Relaxed structures: CsI2F

In CsI2F, a fraction x of the I atoms was replaced by Br. Every composition used one cell of 8 atoms with 4 of these sites, and the atoms and the lattice relaxed.

CsI2F (P4/mmm), relaxed in HSE06 (our DFT code):
{"group": "P4/mmm", "cell": {"a": 4.482, "c": 7.939}, "sites": [["Cs", "1a", 0, 0, 0], ["F", "1c", 0.5, 0.5, 0], ["I", "2h", 0.5, 0.5, 0.3288]]}

CsI2F (P4/mmm), relaxed in PBEsol (our DFT code):
{"group": "P4/mmm", "cell": {"a": 4.366, "c": 7.838}, "sites": [["Cs", "1a", 0, 0, 0], ["F", "1c", 0.5, 0.5, 0], ["I", "2h", 0.5, 0.5, 0.325]]}

CsI2F (P4/mmm), relaxed in r2SCAN (our DFT code):
{"group": "P4/mmm", "cell": {"a": 4.416, "c": 7.962}, "sites": [["Cs", "1a", 0, 0, 0], ["F", "1c", 0.5, 0.5, 0], ["I", "2h", 0.5, 0.5, 0.3275]]}

CsI2F (P4/mmm), relaxed in r2SCAN+rVV10 (our DFT code):
{"group": "P4/mmm", "cell": {"a": 4.324, "c": 7.933}, "sites": [["Cs", "1a", 0, 0, 0], ["F", "1c", 0.5, 0.5, 0], ["I", "2h", 0.5, 0.5, 0.3273]]}

CsI2F (P4/mmm), relaxed in LDA (CP2K):
{"group": "P4/mmm", "cell": {"a": 4.251, "c": 7.821}, "sites": [["Cs", "1a", 0, 0, 0], ["F", "1c", 0.5, 0.5, 0], ["I", "2h", 0.5, 0.5, 0.3233]]}

Cs2I3BrF2 (I4mm), relaxed in PBEsol (our DFT code):
{"group": "I4mm", "cell": {"a": 6.114, "c": 15.64}, "sites": [["Br", "2a", 0, 0, 0.1694], ["Cs", "4b", 0, 0.5, 0.0086], ["F", "2a", 0, 0, 0.4817], ["F", "2a", 0, 0, 0.9898], ["I", "2a", 0, 0, 0.3343], ["I", "2a", 0, 0, 0.6656], ["I", "2a", 0, 0, 0.8419]]}

Cs2I3BrF2 (I4mm), relaxed in r2SCAN+rVV10 (our DFT code):
{"group": "I4mm", "cell": {"a": 6.051, "c": 15.801}, "sites": [["Br", "2a", 0, 0, 0.1694], ["Cs", "4b", 0, 0.5, 0.0089], ["F", "2a", 0, 0, 0.4797], ["F", "2a", 0, 0, 0.9896], ["I", "2a", 0, 0, 0.3329], ["I", "2a", 0, 0, 0.668], ["I", "2a", 0, 0, 0.8427]]}

Cs2I3BrF2 (I4mm), relaxed in LDA (CP2K):
{"group": "I4mm", "cell": {"a": 5.949, "c": 15.467}, "sites": [["Br", "2a", 0, 0, 0.1655], ["Cs", "4b", 0, 0.5, 0.0081], ["F", "2a", 0, 0, 0.4852], ["F", "2a", 0, 0, 0.9942], ["I", "2a", 0, 0, 0.3333], ["I", "2a", 0, 0, 0.6632], ["I", "2a", 0, 0, 0.8423]]}

CsIBrF (I4/mmm), relaxed in PBEsol (our DFT code):
{"group": "I4/mmm", "cell": {"a": 6.072, "c": 15.087}, "sites": [["Br", "4e", 0, 0, 0.3357], ["Cs", "4c", 0, 0.5, 0], ["F", "2a", 0, 0, 0], ["F", "2b", 0, 0, 0.5], ["I", "4e", 0, 0, 0.1667]]}

CsIBrF (I4/mmm), relaxed in r2SCAN (our DFT code):
{"group": "I4/mmm", "cell": {"a": 6.124, "c": 15.328}, "sites": [["Br", "4e", 0, 0, 0.3339], ["Cs", "4c", 0, 0.5, 0], ["F", "2a", 0, 0, 0], ["F", "2b", 0, 0, 0.5], ["I", "4e", 0, 0, 0.1676]]}

CsIBrF (I4/mmm), relaxed in r2SCAN+rVV10 (our DFT code):
{"group": "I4/mmm", "cell": {"a": 6.007, "c": 15.259}, "sites": [["Br", "4e", 0, 0, 0.3349], ["Cs", "4c", 0, 0.5, 0], ["F", "2a", 0, 0, 0], ["F", "2b", 0, 0, 0.5], ["I", "4e", 0, 0, 0.1681]]}

CsIBrF (I4/mmm), relaxed in LDA (CP2K):
{"group": "I4/mmm", "cell": {"a": 5.906, "c": 15.01}, "sites": [["Br", "4e", 0, 0, 0.3385], ["Cs", "4c", 0, 0.5, 0], ["F", "2a", 0, 0, 0], ["F", "2b", 0, 0, 0.5], ["I", "4e", 0, 0, 0.1669]]}

Cs2IBr3F2 (I4mm), relaxed in PBEsol (our DFT code):
{"group": "I4mm", "cell": {"a": 6.017, "c": 15.022}, "sites": [["Br", "2a", 0, 0, 0.1738], ["Br", "2a", 0, 0, 0.3334], ["Br", "2a", 0, 0, 0.6646], ["Cs", "4b", 0, 0.5, 0.012], ["F", "2a", 0, 0, 0.48], ["F", "2a", 0, 0, 0.988], ["I", "2a", 0, 0, 0.8362]]}

Cs2IBr3F2 (I4mm), relaxed in r2SCAN (our DFT code):
{"group": "I4mm", "cell": {"a": 6.066, "c": 15.26}, "sites": [["Br", "2a", 0, 0, 0.1761], ["Br", "2a", 0, 0, 0.3335], ["Br", "2a", 0, 0, 0.6664], ["Cs", "4b", 0, 0.5, 0.0116], ["F", "2a", 0, 0, 0.4789], ["F", "2a", 0, 0, 0.986], ["I", "2a", 0, 0, 0.836]]}

Cs2IBr3F2 (I4mm), relaxed in r2SCAN+rVV10 (our DFT code):
{"group": "I4mm", "cell": {"a": 5.951, "c": 15.159}, "sites": [["Br", "2a", 0, 0, 0.1751], ["Br", "2a", 0, 0, 0.3331], ["Br", "2a", 0, 0, 0.6657], ["Cs", "4b", 0, 0.5, 0.0118], ["F", "2a", 0, 0, 0.4797], ["F", "2a", 0, 0, 0.987], ["I", "2a", 0, 0, 0.8358]]}

Cs2IBr3F2 (I4mm), relaxed in LDA (CP2K):
{"group": "I4mm", "cell": {"a": 5.851, "c": 14.837}, "sites": [["Br", "2a", 0, 0, 0.1709], ["Br", "2a", 0, 0, 0.3337], ["Br", "2a", 0, 0, 0.6615], ["Cs", "4b", 0, 0.5, 0.0115], ["F", "2a", 0, 0, 0.4829], ["F", "2a", 0, 0, 0.9919], ["I", "2a", 0, 0, 0.836]]}

CsBr2F (P4/mmm), relaxed in HSE06 (our DFT code):
{"group": "P4/mmm", "cell": {"a": 4.326, "c": 7.352}, "sites": [["Br", "2h", 0.5, 0.5, 0.341], ["Cs", "1a", 0, 0, 0], ["F", "1c", 0.5, 0.5, 0]]}

CsBr2F (P4/mmm), relaxed in PBEsol (our DFT code):
{"group": "P4/mmm", "cell": {"a": 4.245, "c": 7.219}, "sites": [["Br", "2h", 0.5, 0.5, 0.3355], ["Cs", "1a", 0, 0, 0], ["F", "1c", 0.5, 0.5, 0]]}

CsBr2F (P4/mmm), relaxed in r2SCAN+rVV10 (our DFT code):
{"group": "P4/mmm", "cell": {"a": 4.197, "c": 7.295}, "sites": [["Br", "2h", 0.5, 0.5, 0.3377], ["Cs", "1a", 0, 0, 0], ["F", "1c", 0.5, 0.5, 0]]}

CsBr2F (P4/mmm), relaxed in LDA (CP2K):
{"group": "P4/mmm", "cell": {"a": 4.123, "c": 7.165}, "sites": [["Br", "2h", 0.5, 0.5, 0.3328], ["Cs", "1a", 0, 0, 0], ["F", "1c", 0.5, 0.5, 0]]}
